Relaxed structures: CaMn2O8

In CaMn2O8, every Mn atom was replaced by Tc or Re. Each began in the structure of CaMn2O8, and the atoms and the lattice relaxed within its symmetry.

CaMn2O8 (P-3m1), relaxed in LDA (VASP):
{"group": "P-3m1", "cell": {"a": 5.939, "c": 4.783}, "sites": [["Ca", "1a", 0, 0, 0], ["Mn", "2d", "1/3", "2/3", 0.3682], ["O", "2d", "1/3", "2/3", 0.7003], ["O", "6i", 0.1849, 0.3698, 0.2611]]}

CaMn2O8 (P-3m1), relaxed in vdW-DF2 (VASP):
{"group": "P-3m1", "cell": {"a": 6.158, "c": 5.26}, "sites": [["Ca", "1a", 0, 0, 0], ["Mn", "2d", "1/3", "2/3", 0.3434], ["O", "2d", "1/3", "2/3", 0.6512], ["O", "6i", 0.1871, 0.3742, 0.2427]]}

CaMn2O8 (P-3m1), relaxed in LDA+U (SIESTA):
{"group": "P-3m1", "cell": {"a": 5.943, "c": 4.671}, "sites": [["Ca", "1a", 0, 0, 0], ["Mn", "2d", "1/3", "2/3", 0.3739], ["O", "2d", "1/3", "2/3", 0.7117], ["O", "6i", 0.1857, 0.3715, 0.2651]]}

CaTc2O8 (P-3m1), relaxed in rVV10 (our DFT code):
{"group": "P-3m1", "cell": {"a": 6.331, "c": 5.031}, "sites": [["Ca", "1a", 0, 0, 0], ["O", "2d", "1/3", "2/3", 0.6887], ["O", "6i", 0.1822, 0.3645, 0.2417], ["Tc", "2d", "1/3", "2/3", 0.3481]]}

CaTc2O8 (P-3m1), relaxed in LDA (VASP):
{"group": "P-3m1", "cell": {"a": 6.226, "c": 4.704}, "sites": [["Ca", "1a", 0, 0, 0], ["O", "2d", "1/3", "2/3", 0.7141], ["O", "6i", 0.182, 0.364, 0.2476], ["Tc", "2d", "1/3", "2/3", 0.356]]}

CaTc2O8 (P-3m1), relaxed in vdW-DF2 (VASP):
{"group": "P-3m1", "cell": {"a": 6.364, "c": 5.457}, "sites": [["Ca", "1a", 0, 0, 0], ["O", "2d", "1/3", "2/3", 0.6438], ["O", "6i", 0.1828, 0.3655, 0.2276], ["Tc", "2d", "1/3", "2/3", 0.3285]]}

CaTc2O8 (P-3m1), relaxed in r2SCAN+rVV10 (our DFT code):
{"group": "P-3m1", "cell": {"a": 6.28, "c": 4.938}, "sites": [["Ca", "1a", 0, 0, 0], ["O", "2d", "1/3", "2/3", 0.6928], ["O", "6i", 0.183, 0.366, 0.2438], ["Tc", "2d", "1/3", "2/3", 0.3505]]}

CaTc2O8 (P-3m1), relaxed in HSE06+D3 (VASP) (doubtful: it relaxed to a cell whose proportions differ from the given one's by over 8%):
{"group": "P-3m1", "cell": {"a": 6.25, "c": 5.474}, "sites": [["Ca", "1a", 0, 0, 0], ["O", "2d", "1/3", "2/3", 0.6234], ["O", "6i", 0.1847, 0.3694, 0.2205], ["Tc", "2d", "1/3", "2/3", 0.3189]]}

CaRe2O8 (P-3m1), relaxed in rVV10 (our DFT code):
{"group": "P-3m1", "cell": {"a": 6.383, "c": 4.99}, "sites": [["Ca", "1a", 0, 0, 0], ["O", "2d", "1/3", "2/3", 0.693], ["O", "6i", 0.1819, 0.3638, 0.2395], ["Re", "2d", "1/3", "2/3", 0.3455]]}

CaRe2O8 (P-3m1), relaxed in LDA (VASP) (doubtful: it relaxed to a cell whose proportions differ from the given one's by over 8%):
{"group": "P-3m1", "cell": {"a": 6.332, "c": 4.594}, "sites": [["Ca", "1a", 0, 0, 0], ["O", "2d", "1/3", "2/3", 0.7297], ["O", "6i", 0.1807, 0.3614, 0.2467], ["Re", "2d", "1/3", "2/3", 0.3539]]}

CaRe2O8 (P-3m1), relaxed in r2SCAN+rVV10 (our DFT code):
{"group": "P-3m1", "cell": {"a": 6.332, "c": 4.891}, "sites": [["Ca", "1a", 0, 0, 0], ["O", "2d", "1/3", "2/3", 0.6975], ["O", "6i", 0.1827, 0.3654, 0.2418], ["Re", "2d", "1/3", "2/3", 0.3481]]}

CaRe2O8 (P-3m1), relaxed in LDA+U (SIESTA) (doubtful: it relaxed to a cell whose proportions differ from the given one's by over 8%):
{"group": "P-3m1", "cell": {"a": 6.319, "c": 4.506}, "sites": [["Ca", "1a", 0, 0, 0], ["O", "2d", "1/3", "2/3", 0.7381], ["O", "6i", 0.1811, 0.3622, 0.2502], ["Re", "2d", "1/3", "2/3", 0.3572]]}

CaRe2O8 (P-3m1), held on the lattice of CaMn2O8, relaxed in r2SCAN+D3(BJ) (our DFT code) (doubtful):
{"group": "P-3m1", "cell": {"a": 6.021, "c": 4.993}, "sites": [["Ca", "1a", 0, 0, 0], ["O", "2d", "1/3", "2/3", 0.7129], ["O", "6i", 0.1765, 0.3531, 0.2619], ["Re", "2d", "1/3", "2/3", 0.3704]]}

CaRe2O8 (P-3m1), held on the lattice of CaMn2O8, relaxed in rVV10 (our DFT code):
{"group": "P-3m1", "cell": {"a": 6.074, "c": 5.0}, "sites": [["Ca", "1a", 0, 0, 0], ["O", "2d", "1/3", "2/3", 0.7193], ["O", "6i", 0.1757, 0.3514, 0.2628], ["Re", "2d", "1/3", "2/3", 0.3722]]}

CaRe2O8 (P-3m1), held on the lattice of CaMn2O8, relaxed in LDA (VASP):
{"group": "P-3m1", "cell": {"a": 5.941, "c": 4.777}, "sites": [["Ca", "1a", 0, 0, 0], ["O", "2d", "1/3", "2/3", 0.7463], ["O", "6i", 0.1732, 0.3465, 0.2715], ["Re", "2d", "1/3", "2/3", 0.3846]]}

CaRe2O8 (P-3m1), held on the lattice of CaMn2O8, relaxed in r2SCAN+rVV10 (our DFT code):
{"group": "P-3m1", "cell": {"a": 6.015, "c": 4.923}, "sites": [["Ca", "1a", 0, 0, 0], ["O", "2d", "1/3", "2/3", 0.7225], ["O", "6i", 0.1763, 0.3527, 0.2651], ["Re", "2d", "1/3", "2/3", 0.3749]]}
